Relaxed structures: Ag9In4 with Au on 11 of 36 Ag sites and Sn on 3 of 16 In sites

The cell and atoms relaxed within their starting symmetry. The learned potential PET-MAD chose the sites of any additives.

The crystal (Ag25Au11In13Sn3), relaxed in r2SCAN:
52
Lattice="9.9898 -0.0183 0.0019 -0.0184 9.9827 -0.002 0.002 -0.0021 9.941" pbc="T T T"
In 6.832 6.948 0.327
In 3.356 2.923 0.377
Ag 1.032 1.062 1.015
Ag 8.921 8.934 1.025
Au 4.906 5.14 1.379
Ag 1.92 5.208 1.644
Ag 8.198 1.68 1.714
Au 8.074 4.697 1.722
Au 1.753 8.242 1.737
Ag 4.771 8.396 1.991
Au 5.205 1.398 2.075
In 0.297 3.143 2.946
In 9.681 6.731 2.881
In 2.88 0.331 3.256
Ag 3.341 3.333 3.296
Ag 6.641 6.667 3.329
In 7.08 9.601 3.334
Ag 0.002 0.034 3.532
In 6.231 3.62 3.53
In 3.741 6.261 3.69
Au 8.264 1.945 4.715
Ag 1.651 8.021 4.726
Ag 8.532 4.887 4.84
Ag 1.405 5.047 4.783
Ag 4.884 8.569 4.941
Ag 4.897 1.457 5.021
Au 1.639 2.018 5.239
Au 8.55 7.888 5.176
In 6.369 6.359 6.217
In 3.57 3.72 6.316
Ag 9.99 0.016 6.408
Ag 6.525 3.447 6.468
Ag 3.33 6.597 6.584
Sn 6.939 0.293 6.741
Sn 3.014 9.703 6.828
In 9.628 3.2 6.939
Sn 0.323 6.595 7.015
Au 4.777 1.772 8.034
Au 5.266 8.186 8.04
Ag 1.709 1.809 8.244
Ag 8.274 8.233 8.177
Au 8 5.161 8.257
Au 2.075 4.781 8.53
Ag 5.042 5.027 8.471
Ag 8.912 1.046 8.878
Ag 1.02 8.944 8.889
In 6.724 3.017 9.7
In 3.284 7.042 9.694
Ag 3.553 -0.003 9.91
Ag 9.945 3.517 9.913
Ag 9.941 6.415 9.939
Ag 6.428 9.959 9.917
